Relaxed structures from a DFT study of a free-standing (001) film of 6 cation layers cut from θ (C2/m) Al2O3; indexed on a 11.8 × 2.9 × 5.6 Å cell, 2×1 cell, with 2 H2O taken up on each face per 34 Å² cell

They can include metastable forms, forms that only their symmetry keeps from distorting, and reference structures, such as a clean host or a free molecule. Many lattices were held, and may come from another functional. Learned potentials proposed many of the starting structures, and made any amorphous part.

A film (24 Al, 8 H and 40 O atoms), relaxed in r2SCAN+rVV10:
72
Lattice="5.8074 0 0 1.4518 5.8857 0 0 0 32.4" pbc="T T F"
H 0.718 1.39 6.989
H 3.62 1.39 6.99
O 1.496 1.567 7.528
O 4.399 1.568 7.528
H 2.841 3.154 7.915
H 5.744 3.154 7.915
O 2.876 3.756 8.667
O 5.78 3.756 8.667
Al 1.439 0.889 9.13
Al 4.343 0.889 9.13
O 4.342 5.844 9.404
O 7.246 5.844 9.404
Al 1.428 4.025 9.772
Al 4.332 4.026 9.772
O 1.438 2.182 10.398
O 4.342 2.182 10.398
O 2.889 4.183 11.11
O 5.792 4.183 11.11
Al 2.889 2.344 11.741
Al 5.793 2.344 11.741
O 2.89 0.509 12.077
O 5.794 0.509 12.076
Al 2.89 5.46 12.37
Al 5.794 5.46 12.37
O 1.438 2.675 12.88
O 4.342 2.675 12.88
O 2.892 5.054 14.073
O 5.796 5.054 14.073
Al 1.441 2.268 14.585
Al 4.344 2.268 14.585
O 2.892 1.328 14.874
O 5.796 1.328 14.874
Al 1.441 5.379 15.207
Al 4.345 5.379 15.207
O 1.443 3.551 15.838
O 4.346 3.551 15.838
O 2.895 5.538 16.562
O 5.799 5.538 16.562
Al 2.897 3.71 17.193
Al 5.8 3.71 17.193
O 2.897 1.874 17.526
O 5.801 1.874 17.526
Al 1.445 0.934 17.815
Al 4.349 0.935 17.815
O 1.445 4.033 18.327
O 4.349 4.033 18.327
O 1.447 0.526 19.52
O 4.351 0.526 19.52
Al 1.447 3.625 20.029
Al 4.35 3.625 20.029
O 2.898 2.69 20.323
O 5.802 2.69 20.323
Al 2.899 0.855 20.659
Al 5.803 0.855 20.659
O 1.448 4.902 21.289
O 4.352 4.902 21.289
O 1.447 1.018 22.002
O 4.35 1.018 22.002
Al 2.909 5.059 22.629
Al 5.813 5.059 22.629
O 2.899 3.241 22.996
O 5.803 3.241 22.996
Al 1.447 2.31 23.271
Al 4.351 2.31 23.271
O 1.461 5.329 23.733
O 4.364 5.329 23.733
H 0.043 0.045 24.485
H 2.947 0.045 24.485
O 1.393 1.632 24.872
O 4.297 1.632 24.872
H 2.171 1.812 25.411
H 5.075 1.812 25.411
